Relaxed structures from a DFT study of an O vacancy holding one H in amorphous InGaZnO4 of low density (5.53 g/cm³)

They can include metastable forms and reference structures, such as a clean host or a free molecule. Learned potentials proposed many of the starting structures, and made any amorphous part.

A periodic cell (24 Ga, 1 H, 24 In, 95 O and 24 Zn atoms, charge +1), relaxed in r2SCAN:
168
Lattice="13.2654 0 0 0 13.2654 0 0 0 13.2654" pbc="T T T"
In 7.609 1.758 0.109
Ga 2.79 1.72 0.297
O 11.356 3.035 0.26
Zn 10.346 9.541 0.68
Zn 13.111 2.232 0.787
O 6.683 8.68 0.781
O 5.537 4.196 0.977
O 3.567 8.715 1.024
O 8.682 10.765 1.049
O 6.258 0.448 1.06
O 8.001 5.745 1.19
Zn 10.005 5.965 1.279
O 4.172 11.985 1.259
O 1.915 0.457 1.379
In 5.106 10.03 1.383
In 10.011 12.434 1.358
Ga 2.336 11.911 1.484
Zn 3.715 4.718 1.569
O 3.126 2.91 1.653
O 8.18 2.803 1.841
Ga 7.573 7.441 1.762
O 9.423 7.839 1.769
O 12.112 12.553 1.804
Zn 10.209 3.024 1.91
Ga 7.131 4.3 1.869
O 11.258 9.821 2.355
Ga 5.415 13.018 2.517
O 10.2 1.227 2.64
O 10.722 4.756 2.598
O 0.135 2.168 2.728
Zn 3.395 7.866 2.726
O 1.417 11.053 2.785
O 4.038 6.051 2.874
Zn 8.063 10.706 2.91
Zn 12.687 10.926 3.032
O 6.148 11.183 2.965
In 2.306 1.687 3.116
Ga 10.23 8.618 3.249
In 12.066 0.707 3.436
O 6.641 7.384 3.357
O 9.208 12.203 3.412
O 3.9 0.338 3.54
O 3.893 9.834 3.491
O 6.707 4.566 3.682
In 8.472 0.889 3.903
Ga 5.514 6.028 3.935
O 6.437 0.508 4.018
O 11.286 7.375 4.098
O 2.11 8.011 4.129
O 8.822 9.389 4.125
Ga 11.056 5.535 4.19
Ga 1.975 9.901 4.168
Ga 5.224 10.553 4.521
Zn 0.025 3.198 4.567
O 0.039 9.755 4.606
O 12.216 12.282 4.599
O 1.927 2.889 4.696
O 8.986 2.684 4.948
Ga 8.064 4.272 4.916
Zn 7.457 8.285 4.871
O 9.387 5.594 5.024
Zn 10.283 11.768 5.023
Ga 4.9 0.36 5.114
O 11.935 1.929 5.21
O 12.488 4.872 5.167
O 4.792 6.271 5.599
O 5.975 9.332 5.615
In 12.138 8.428 5.679
In 2.818 7.021 5.752
O 2.081 10.873 5.779
O 4.864 11.896 5.754
O 9.453 0.172 5.906
Ga 10.346 1.866 6.034
O 11.022 10.336 6.1
O 4.386 1.705 6.198
In 13.233 11.254 6.154
In 2.979 3.361 6.409
O 7.234 4.503 6.502
O 2.03 5.221 6.488
O 0.375 7.288 6.507
Ga 0.196 5.484 6.632
O 7.663 7.35 6.574
Ga 9.246 6.462 6.691
Zn 5.931 5.769 7.11
O 10.644 7.633 7.095
In 3.595 10.775 7.165
O 3.023 8.409 7.356
O 7.162 1.766 7.516
O 1.456 2.429 7.502
Zn 8.541 0.366 7.637
Ga 5.432 2.269 7.61
O 4.677 3.986 7.632
In 6.461 8.868 7.594
O 9.94 2.129 7.826
O 9.665 5.091 7.831
In 10.14 9.534 7.781
O 13.111 9.796 7.828
O 12.947 12.449 7.924
In 8.28 3.502 7.995
Zn 1.08 8.399 7.977
O 8.175 9.966 7.99
O 2.739 12.368 8.21
In 1.151 0.56 8.33
O 12.882 4.815 8.268
O 5.022 10.11 8.522
O 5.712 7.131 8.588
Ga 0.655 3.414 8.887
In 3.6 7.316 9.102
Ga 12.643 11.035 9.13
O 4.873 1.662 9.246
In 11.014 5.467 9.303
O 7.899 12.858 9.261
O 10.858 10.607 9.396
O 12.98 1.899 9.493
Zn 11.026 2.14 9.486
O 7.017 4.197 9.486
O 1.539 7.39 9.515
Zn 4.998 4.352 9.565
H 3.721 5.564 9.564
Zn 7.901 10.883 9.594
Zn 6.226 0.458 9.779
O 2.061 3.444 10.045
Ga 3.148 12.393 9.999
O 2.037 0.557 10.313
O 11.527 7.282 10.29
O 10.979 3.822 10.527
Zn 6.264 7.434 10.548
O 4.924 12.349 10.515
Zn 3.531 2.055 10.567
O 9.098 6.124 10.553
O 6.939 9.263 10.636
O 10.152 0.915 10.669
In 4.981 10.163 10.673
O 2.884 10.669 10.662
O 13.242 11.052 10.864
Ga 7.852 4.881 10.987
In 0.186 7.155 11.017
O 4.316 8.117 10.973
Zn 0.596 1.54 11.232
Zn 10.478 10.537 11.25
Ga 8.698 13.208 11.153
O 8.649 11.359 11.329
O 4.336 3.82 11.362
O 7.002 0.627 11.643
O 6.396 5.908 11.634
Ga 10.156 7.182 11.625
O 0.232 5.252 11.721
Ga 1.435 10.258 11.671
In 2.139 4.429 11.847
Zn 11.732 4.489 12.245
O 1.28 8.497 12.187
O 9.665 8.856 12.178
O 3.917 1.113 12.314
O 7.422 3.567 12.265
Zn 10.816 1.56 12.356
Ga 5.689 4.386 12.456
O 12.667 0.845 12.572
In 3.177 7.643 12.645
In 7.692 9.898 12.608
In 5.298 12.855 12.639
O 1.374 2.646 12.743
O 5.703 10.778 12.665
O 10.924 6.148 12.905
O 11.079 11.162 12.943
O 9.293 0.493 13.134
In 12.841 12.153 13.09
O 3.061 5.686 13.185
O 1.464 11.338 13.182

A periodic cell (24 Ga, 1 H, 24 In, 95 O and 24 Zn atoms, charge +1), relaxed in HSE06:
168
Lattice="13.2654 0 0 0 13.2654 0 0 0 13.2654" pbc="T T T"
In 7.603 1.756 0.104
Ga 2.791 1.712 0.302
O 11.365 3.032 0.267
Zn 10.355 9.549 0.675
Zn 13.114 2.233 0.789
O 6.702 8.716 0.793
O 6.239 0.459 1.047
O 5.537 4.219 0.969
O 3.598 8.695 1.017
O 8.696 10.778 1.042
O 7.994 5.766 1.179
Zn 10.002 5.976 1.284
O 4.164 11.972 1.26
O 1.931 0.452 1.391
In 5.104 10.035 1.37
In 10.002 12.442 1.362
Ga 2.33 11.904 1.488
Zn 3.712 4.725 1.559
O 3.124 2.908 1.651
O 8.182 2.828 1.795
Ga 7.135 4.316 1.848
Ga 7.578 7.456 1.758
O 9.424 7.845 1.771
O 12.086 12.556 1.808
Zn 10.203 3.025 1.911
O 11.275 9.803 2.352
Ga 5.419 13.017 2.508
O 10.706 4.765 2.607
O 10.189 1.231 2.665
O 0.137 2.137 2.732
Zn 3.39 7.86 2.723
O 1.423 11.039 2.791
O 4.035 6.044 2.882
Zn 8.067 10.71 2.903
Zn 12.693 10.915 3.041
O 6.143 11.185 2.955
In 2.317 1.689 3.111
Ga 10.236 8.617 3.244
O 6.645 7.379 3.349
In 12.055 0.701 3.441
O 9.214 12.203 3.414
O 3.921 0.357 3.529
O 3.894 9.829 3.493
O 6.728 4.574 3.668
In 8.482 0.869 3.934
Ga 5.522 6.022 3.92
O 6.453 0.502 4.01
O 11.277 7.38 4.116
O 2.123 8.007 4.144
O 8.821 9.381 4.107
Ga 11.062 5.54 4.192
Ga 1.981 9.891 4.177
Ga 5.221 10.558 4.51
Zn 0.026 3.179 4.557
O 0.045 9.748 4.626
O 12.232 12.281 4.6
O 1.928 2.846 4.708
Ga 8.07 4.273 4.913
Zn 7.451 8.289 4.866
O 8.974 2.677 4.951
O 9.406 5.576 5.05
Zn 10.3 11.778 5.028
Ga 4.914 0.372 5.099
O 12.493 4.859 5.15
O 11.924 1.919 5.207
O 4.806 6.277 5.581
O 5.992 9.361 5.614
In 2.838 6.999 5.744
In 12.131 8.432 5.691
O 4.859 11.907 5.734
O 2.091 10.862 5.788
O 9.453 0.178 5.912
Ga 10.341 1.875 6.033
O 11.02 10.338 6.104
O 4.401 1.706 6.191
In 13.246 11.246 6.153
In 2.973 3.347 6.408
O 2.025 5.207 6.442
O 7.242 4.508 6.496
O 0.336 7.269 6.514
Ga 0.196 5.469 6.616
O 7.655 7.351 6.571
Ga 9.242 6.471 6.698
Zn 5.943 5.79 7.094
O 10.615 7.664 7.087
In 3.606 10.817 7.159
O 3.024 8.356 7.351
O 7.162 1.79 7.521
O 1.479 2.413 7.52
Zn 8.532 0.393 7.646
Ga 5.432 2.279 7.604
O 4.663 3.984 7.62
In 6.443 8.873 7.584
O 9.935 2.153 7.82
In 10.115 9.552 7.766
O 13.135 9.793 7.809
O 9.655 5.117 7.86
O 12.972 12.433 7.917
In 8.279 3.523 7.989
Zn 1.084 8.371 7.959
O 8.156 9.949 8.007
O 2.744 12.372 8.224
In 1.151 0.551 8.337
O 12.887 4.795 8.251
O 4.998 10.109 8.514
O 5.705 7.148 8.584
Ga 0.65 3.398 8.884
In 3.591 7.309 9.104
Ga 12.65 11.012 9.113
O 4.886 1.693 9.251
In 11.024 5.451 9.313
O 7.892 12.863 9.264
O 10.868 10.583 9.38
O 12.982 1.878 9.479
Zn 11.028 2.134 9.488
O 7.025 4.199 9.481
H 3.7 5.564 9.548
O 1.538 7.413 9.534
Zn 5.002 4.333 9.558
Zn 7.878 10.891 9.596
Zn 6.22 0.469 9.794
Ga 3.147 12.392 10.011
O 2.03 3.439 10.068
O 2.039 0.556 10.307
O 11.54 7.248 10.304
O 11.045 3.82 10.527
Zn 6.242 7.446 10.544
O 4.925 12.347 10.512
Zn 3.525 2.055 10.569
O 9.114 6.09 10.585
O 10.128 0.937 10.679
O 6.917 9.282 10.652
In 4.967 10.165 10.674
O 2.89 10.691 10.71
O 13.247 11.03 10.843
Ga 7.835 4.882 10.991
In 0.195 7.156 11.024
O 4.295 8.124 10.97
Zn 0.598 1.538 11.229
Zn 10.48 10.524 11.24
Ga 8.694 13.206 11.152
O 8.657 11.361 11.323
O 4.323 3.823 11.361
O 6.381 5.908 11.62
Ga 10.163 7.174 11.631
O 7.005 0.618 11.653
Ga 1.422 10.262 11.682
O 0.254 5.281 11.769
In 2.131 4.424 11.859
O 1.282 8.499 12.19
O 9.662 8.849 12.171
O 3.907 1.097 12.318
O 7.395 3.56 12.254
Zn 11.745 4.502 12.262
Zn 10.819 1.551 12.369
Ga 5.675 4.391 12.448
O 12.672 0.833 12.569
In 3.166 7.646 12.642
In 7.695 9.916 12.607
In 5.296 12.855 12.637
O 1.381 2.639 12.75
O 5.705 10.791 12.663
O 10.931 6.157 12.917
O 11.087 11.161 12.932
O 9.288 0.497 13.148
In 12.826 12.157 13.111
O 3.063 5.693 13.165
O 1.43 11.332 13.2

A periodic cell (24 Ga, 24 In, 96 O and 24 Zn atoms), relaxed in r2SCAN:
168
Lattice="13.2654 0 0 0 13.2654 0 0 0 13.2654" pbc="T T T"
In 7.63 1.767 0.121
O 2.96 5.599 0.09
O 11.373 3.046 0.239
Ga 2.817 1.748 0.296
Zn 13.158 2.274 0.737
Zn 10.402 9.545 0.655
O 6.731 8.695 0.804
O 5.564 4.227 0.992
O 3.644 8.568 0.988
O 8.726 10.763 1.012
O 6.266 0.452 1.07
O 4.16 11.956 1.211
O 1.93 0.43 1.32
O 8.015 5.726 1.281
Zn 10.013 5.976 1.275
In 5.077 9.986 1.347
In 10.056 12.423 1.304
Ga 2.3 11.858 1.35
Zn 3.704 4.664 1.609
O 3.249 2.812 1.72
O 12.15 12.563 1.729
Ga 7.584 7.441 1.802
O 9.436 7.842 1.764
O 8.168 2.758 1.913
Zn 10.245 3.054 1.893
Ga 7.133 4.278 1.927
O 11.212 9.865 2.369
Ga 5.394 12.981 2.5
O 10.239 1.26 2.601
O 10.722 4.775 2.615
O 0.174 2.192 2.684
Zn 3.337 7.777 2.672
O 1.426 11.035 2.726
Zn 8.041 10.727 2.846
O 3.981 5.969 2.983
Zn 12.708 10.927 2.959
O 6.12 11.165 2.957
In 2.308 1.614 3.106
Ga 10.193 8.645 3.259
O 9.159 12.262 3.32
In 12.102 0.724 3.352
O 6.622 7.361 3.386
O 3.875 9.824 3.475
O 3.893 0.268 3.555
O 6.687 4.532 3.736
In 8.452 0.978 3.785
O 6.433 0.511 3.996
Ga 5.503 6.003 3.965
O 11.262 7.408 4.111
O 2.107 7.991 4.123
O 8.72 9.373 4.069
Ga 1.976 9.89 4.126
Ga 11.029 5.568 4.205
Zn 0.041 3.207 4.534
Ga 5.199 10.529 4.516
O 12.202 12.304 4.517
O 0.034 9.764 4.568
O 1.929 2.815 4.703
O 8.99 2.716 4.933
Zn 7.395 8.289 4.921
Zn 10.24 11.829 4.911
Ga 8.05 4.295 4.971
O 9.353 5.638 5.04
Ga 4.919 0.345 5.103
O 11.949 1.929 5.147
O 12.475 4.872 5.153
O 4.817 6.25 5.642
In 2.859 6.993 5.729
In 12.106 8.485 5.695
O 5.883 9.304 5.666
O 2.071 10.885 5.746
O 9.442 0.19 5.848
O 4.88 11.886 5.769
O 10.883 10.362 5.945
Ga 10.36 1.855 5.972
In 13.219 11.321 6.057
O 4.417 1.711 6.191
In 2.969 3.344 6.41
O 2.017 5.205 6.438
O 7.242 4.516 6.577
Ga 0.186 5.482 6.611
O 0.306 7.289 6.56
O 7.612 7.35 6.645
Ga 9.226 6.492 6.726
O 10.57 7.72 7.069
In 3.575 10.783 7.147
Zn 5.847 5.722 7.212
O 2.956 8.392 7.303
O 7.217 1.792 7.495
Ga 5.499 2.303 7.545
O 1.468 2.411 7.509
Zn 8.572 0.362 7.599
O 12.907 9.833 7.61
O 4.677 4.004 7.691
In 6.367 8.802 7.659
In 10.028 9.633 7.663
O 9.999 2.102 7.781
O 9.767 5.107 7.798
Zn 1.034 8.565 7.836
O 8.049 10.008 7.944
O 12.961 12.458 7.87
In 8.399 3.509 8
O 2.747 12.351 8.242
O 12.954 4.834 8.285
In 1.145 0.551 8.367
O 4.847 9.958 8.594
O 5.489 7.077 8.68
Ga 0.705 3.42 8.906
Ga 12.598 11.008 9.036
O 7.933 12.879 9.239
O 5.011 1.833 9.287
In 11.079 5.465 9.335
In 3.453 7.776 9.296
O 10.796 10.632 9.318
O 12.995 1.926 9.506
Zn 11.04 2.122 9.477
O 7.213 4.168 9.544
Zn 5.264 3.987 9.623
Zn 7.934 10.893 9.587
O 1.434 8.661 9.69
Zn 6.284 0.504 9.777
O 2.122 3.345 10.046
Ga 3.149 12.373 10.041
O 2.062 0.557 10.323
O 11.685 7.26 10.271
O 10.807 3.788 10.507
O 9.2 6.188 10.526
O 4.969 12.412 10.474
Zn 3.547 2.044 10.577
O 2.53 6.388 10.623
Zn 6.222 7.436 10.595
O 6.993 9.274 10.609
O 10.219 0.853 10.654
In 0.456 7.114 10.837
In 5.059 10.239 10.752
O 2.981 10.744 10.844
O 13.245 11.078 10.751
Ga 8.021 4.907 11.042
O 4.445 8.255 11.13
Zn 0.669 1.636 11.24
Zn 10.513 10.548 11.199
Ga 8.735 13.211 11.16
O 4.442 3.921 11.344
O 8.674 11.366 11.316
O 0.148 5.135 11.45
Ga 1.39 10.065 11.457
O 7.04 0.652 11.642
Ga 10.314 7.212 11.592
In 2.189 4.563 11.729
O 6.565 5.947 11.681
Zn 11.742 4.481 12.19
O 9.755 8.867 12.153
O 3.964 1.159 12.308
Zn 10.859 1.563 12.331
O 7.507 3.601 12.322
O 1.192 8.442 12.327
O 12.718 0.876 12.537
Ga 5.776 4.464 12.481
In 3.1 7.505 12.584
In 7.751 9.87 12.598
In 5.322 12.881 12.637
O 5.807 10.831 12.692
O 1.441 2.719 12.752
O 10.91 6.106 12.9
O 11.108 11.183 12.893
In 12.893 12.153 12.965
O 9.316 0.516 13.119
O 1.443 11.246 13.075

A periodic cell (24 Ga, 1 H, 24 In, 95 O and 24 Zn atoms, net moment 1 μB), relaxed in r2SCAN:
168
Lattice="13.2654 0 0 0 13.2654 0 0 0 13.2654" pbc="T T T"
In 7.622 1.762 0.086
O 11.357 3.018 0.232
Ga 2.842 1.726 0.331
O 2.831 5.658 0.289
Zn 10.373 9.534 0.655
Zn 13.124 2.243 0.765
O 6.707 8.693 0.829
O 5.551 4.211 0.916
O 3.598 8.599 0.971
O 8.712 10.758 1.026
O 6.31 0.421 1.071
O 8.008 5.729 1.24
Zn 10 5.957 1.272
O 4.186 11.979 1.251
In 10.029 12.428 1.323
O 1.927 0.44 1.357
In 5.069 9.987 1.397
Ga 2.349 11.894 1.444
O 3.218 2.831 1.731
Zn 3.758 4.664 1.661
O 8.177 2.786 1.845
Ga 7.58 7.429 1.788
O 9.432 7.834 1.757
O 12.13 12.542 1.772
Zn 10.211 3.036 1.884
Ga 7.112 4.281 1.868
O 11.276 9.812 2.335
Ga 5.437 13.01 2.527
O 10.224 1.238 2.606
O 10.752 4.753 2.582
Zn 3.339 7.728 2.631
O 0.153 2.172 2.695
O 1.434 11.041 2.751
Zn 8.069 10.714 2.876
O 4.038 5.971 3.031
Zn 12.71 10.916 3.008
O 6.166 11.195 2.959
In 2.309 1.616 3.129
Ga 10.233 8.62 3.229
In 12.085 0.707 3.391
O 6.663 7.361 3.391
O 9.218 12.22 3.369
O 3.919 9.873 3.456
O 3.934 0.323 3.576
O 6.708 4.527 3.692
In 8.489 0.918 3.853
O 6.465 0.531 4.013
Ga 5.561 6.01 4.017
O 11.29 7.381 4.085
O 2.171 8.014 4.108
O 8.827 9.402 4.099
Ga 2.024 9.903 4.14
Ga 11.053 5.539 4.178
Zn 0.022 3.206 4.537
Ga 5.235 10.586 4.515
O 0.076 9.77 4.59
O 12.23 12.289 4.561
O 1.899 2.796 4.714
O 9.017 2.693 4.938
Ga 8.066 4.268 4.934
Zn 7.47 8.307 4.883
O 9.37 5.617 4.987
Zn 10.283 11.777 4.98
Ga 4.956 0.416 5.144
O 12.493 4.875 5.149
O 11.956 1.914 5.171
O 5.978 9.354 5.609
O 4.879 6.261 5.694
In 2.917 7.022 5.726
In 12.142 8.462 5.651
O 2.117 10.911 5.743
O 4.906 11.935 5.762
O 9.452 0.167 5.872
Ga 10.373 1.841 6.003
O 11.016 10.361 6.059
In 0.004 11.306 6.116
O 4.496 1.805 6.212
In 2.994 3.352 6.36
O 2.05 5.223 6.406
O 0.392 7.316 6.441
O 7.234 4.469 6.524
Ga 0.222 5.518 6.597
O 7.705 7.382 6.587
Ga 9.28 6.485 6.667
O 10.663 7.676 7.069
In 3.628 10.798 7.153
Zn 5.938 5.678 7.27
O 3.088 8.479 7.283
O 7.179 1.776 7.542
O 1.501 2.473 7.535
Zn 8.541 0.365 7.611
In 6.453 8.858 7.59
Ga 5.48 2.373 7.718
O 4.583 4.035 7.727
O 9.785 5.079 7.72
In 10.131 9.571 7.745
O 10.01 2.08 7.801
Zn 1.144 8.524 7.804
O 13.118 9.875 7.76
O 12.977 12.519 7.906
In 8.394 3.489 7.984
O 8.166 9.981 7.976
O 2.751 12.386 8.212
In 1.198 0.606 8.349
O 12.927 4.865 8.252
O 5.056 10.145 8.525
O 5.705 7.133 8.618
Ga 0.714 3.494 8.905
In 3.568 7.336 9.11
Ga 12.658 11.084 9.095
O 4.839 1.577 9.233
O 7.928 12.846 9.247
In 11.026 5.486 9.283
O 7.177 4.142 9.44
O 1.511 7.57 9.373
O 10.881 10.622 9.366
Zn 11.068 2.127 9.482
Zn 3.971 4.542 9.499
O 13.057 1.99 9.552
Zn 7.879 10.864 9.599
Zn 6.253 0.44 9.759
O 2.199 3.68 9.972
Ga 3.188 12.421 9.994
O 2.129 0.639 10.324
O 11.591 7.275 10.281
O 10.852 3.808 10.469
O 9.145 6.168 10.485
O 4.952 12.343 10.542
O 10.232 0.841 10.644
Zn 6.258 7.418 10.557
O 6.955 9.263 10.641
O 2.893 10.695 10.637
Zn 3.681 2.075 10.669
In 4.981 10.148 10.687
O 0.016 11.128 10.822
Ga 7.923 4.868 10.907
In 0.293 7.073 10.918
O 4.338 8.131 10.98
Ga 8.728 13.197 11.124
H 2.53 6.274 11.154
Zn 10.48 10.533 11.217
Zn 0.648 1.515 11.262
O 8.656 11.351 11.325
O 4.287 3.939 11.375
O 7.032 0.614 11.627
O 0.117 5.135 11.568
Ga 10.201 7.191 11.589
Ga 1.437 10.236 11.62
O 6.522 5.927 11.655
In 2.085 4.525 11.974
O 1.233 8.499 12.145
O 7.465 3.559 12.242
Zn 11.646 4.46 12.183
O 9.695 8.857 12.161
Zn 10.841 1.533 12.334
O 4.016 1.149 12.376
Ga 5.757 4.403 12.38
O 12.703 0.842 12.576
In 3.104 7.493 12.598
In 7.699 9.876 12.61
O 1.435 2.646 12.742
O 5.712 10.75 12.684
In 5.35 12.826 12.654
O 10.877 6.113 12.883
O 11.097 11.161 12.91
O 9.311 0.497 13.111
O 1.486 11.323 13.144
In 12.865 12.135 13.055

A periodic cell (24 Ga, 1 H, 24 In, 95 O and 24 Zn atoms, net moment 1 μB), relaxed in HSE06:
168
Lattice="13.2654 0 0 0 13.2654 0 0 0 13.2654" pbc="T T T"
In 7.617 1.76 0.085
O 11.369 3.014 0.243
Ga 2.839 1.718 0.329
O 2.835 5.661 0.27
Zn 10.38 9.542 0.65
Zn 13.132 2.242 0.764
O 6.72 8.729 0.846
O 5.548 4.225 0.908
O 3.621 8.58 0.963
O 8.724 10.771 1.02
O 6.29 0.434 1.063
O 7.993 5.756 1.227
Zn 9.991 5.971 1.278
O 4.178 11.966 1.252
In 10.018 12.436 1.329
O 1.94 0.436 1.367
In 5.062 9.99 1.391
Ga 2.344 11.889 1.446
Zn 3.755 4.666 1.65
O 3.207 2.829 1.722
O 8.181 2.817 1.799
Ga 7.113 4.299 1.847
Ga 7.58 7.447 1.79
O 9.428 7.843 1.762
O 12.101 12.547 1.777
Zn 10.206 3.037 1.888
O 11.294 9.794 2.33
Ga 5.443 13.011 2.523
O 10.21 1.246 2.64
O 10.736 4.764 2.59
Zn 3.33 7.714 2.623
O 0.155 2.14 2.7
O 1.438 11.029 2.753
Zn 8.07 10.72 2.87
O 4.044 5.964 3.026
Zn 12.715 10.904 3.017
O 6.162 11.202 2.954
In 2.32 1.62 3.122
Ga 10.239 8.622 3.225
In 12.071 0.701 3.398
O 6.666 7.361 3.389
O 9.224 12.22 3.372
O 3.923 9.875 3.453
O 3.952 0.343 3.567
O 6.727 4.54 3.678
In 8.499 0.896 3.897
O 6.478 0.528 4.012
Ga 5.566 6.008 4.004
O 11.282 7.389 4.099
O 2.189 8.013 4.12
O 8.828 9.4 4.082
Ga 2.032 9.898 4.143
Ga 11.061 5.547 4.178
Zn 0.024 3.188 4.524
Ga 5.232 10.593 4.508
O 0.082 9.764 4.607
O 12.248 12.288 4.563
O 1.904 2.771 4.714
O 9.003 2.69 4.949
Ga 8.072 4.276 4.929
Zn 7.466 8.318 4.88
O 9.392 5.603 5.01
Zn 10.3 11.786 4.988
Ga 4.964 0.424 5.136
O 12.503 4.866 5.129
O 11.947 1.908 5.17
O 5.985 9.379 5.611
O 4.878 6.263 5.676
In 2.924 7.008 5.724
In 12.136 8.467 5.66
O 2.13 10.906 5.743
O 4.896 11.944 5.75
O 9.455 0.175 5.878
Ga 10.37 1.853 6.005
O 11.013 10.358 6.063
In 0.021 11.299 6.112
O 4.499 1.806 6.207
In 2.986 3.338 6.355
O 2.048 5.212 6.375
O 0.359 7.297 6.444
O 7.247 4.501 6.518
Ga 0.222 5.502 6.581
O 7.716 7.405 6.585
Ga 9.279 6.495 6.673
O 10.646 7.702 7.062
In 3.633 10.814 7.149
Zn 5.912 5.678 7.26
O 3.079 8.452 7.276
O 7.176 1.803 7.522
O 1.518 2.448 7.538
Zn 8.533 0.399 7.621
In 6.445 8.862 7.581
Ga 5.473 2.372 7.718
O 4.567 4.026 7.721
O 9.777 5.106 7.749
In 10.108 9.582 7.731
O 13.141 9.876 7.74
O 10.003 2.103 7.797
Zn 1.13 8.488 7.798
O 13.003 12.504 7.897
In 8.391 3.51 7.966
O 8.153 9.972 7.992
O 12.929 4.84 8.231
O 2.757 12.377 8.223
In 1.206 0.591 8.351
O 5.032 10.131 8.522
O 5.697 7.149 8.609
Ga 0.709 3.472 8.889
In 3.563 7.364 9.109
Ga 12.664 11.065 9.078
O 4.847 1.576 9.233
In 11.033 5.47 9.296
O 7.926 12.855 9.251
O 7.197 4.116 9.441
O 1.512 7.587 9.395
O 10.892 10.597 9.35
O 13.065 1.965 9.535
Zn 11.07 2.122 9.484
Zn 3.932 4.55 9.491
Zn 7.867 10.873 9.603
Zn 6.251 0.441 9.777
O 2.172 3.686 9.973
Ga 3.193 12.418 10.002
O 2.134 0.633 10.315
O 11.598 7.243 10.294
O 10.929 3.805 10.477
O 9.156 6.131 10.519
O 4.956 12.337 10.544
Zn 6.238 7.428 10.554
O 10.213 0.86 10.656
Zn 3.689 2.067 10.673
O 6.94 9.277 10.66
In 4.976 10.152 10.693
O 2.901 10.715 10.684
O 0.019 11.107 10.801
Ga 7.902 4.862 10.909
In 0.298 7.081 10.928
O 4.325 8.146 10.978
H 2.559 6.273 11.13
Ga 8.727 13.196 11.126
Zn 10.484 10.519 11.208
Zn 0.65 1.506 11.255
O 8.666 11.353 11.321
O 4.269 3.926 11.372
O 7.036 0.602 11.642
O 0.141 5.175 11.625
O 6.494 5.915 11.63
Ga 10.204 7.181 11.597
Ga 1.427 10.242 11.629
In 2.085 4.523 11.974
O 1.239 8.502 12.148
O 7.435 3.548 12.233
Zn 11.666 4.476 12.209
O 9.692 8.85 12.155
Zn 10.845 1.526 12.35
O 4.005 1.123 12.378
Ga 5.737 4.397 12.37
O 12.709 0.829 12.573
In 3.097 7.494 12.591
In 7.702 9.893 12.613
O 1.442 2.64 12.735
O 5.716 10.761 12.687
In 5.349 12.823 12.658
O 10.883 6.124 12.899
O 11.104 11.159 12.9
O 9.309 0.503 13.129
In 12.849 12.137 13.076
O 1.452 11.319 13.16
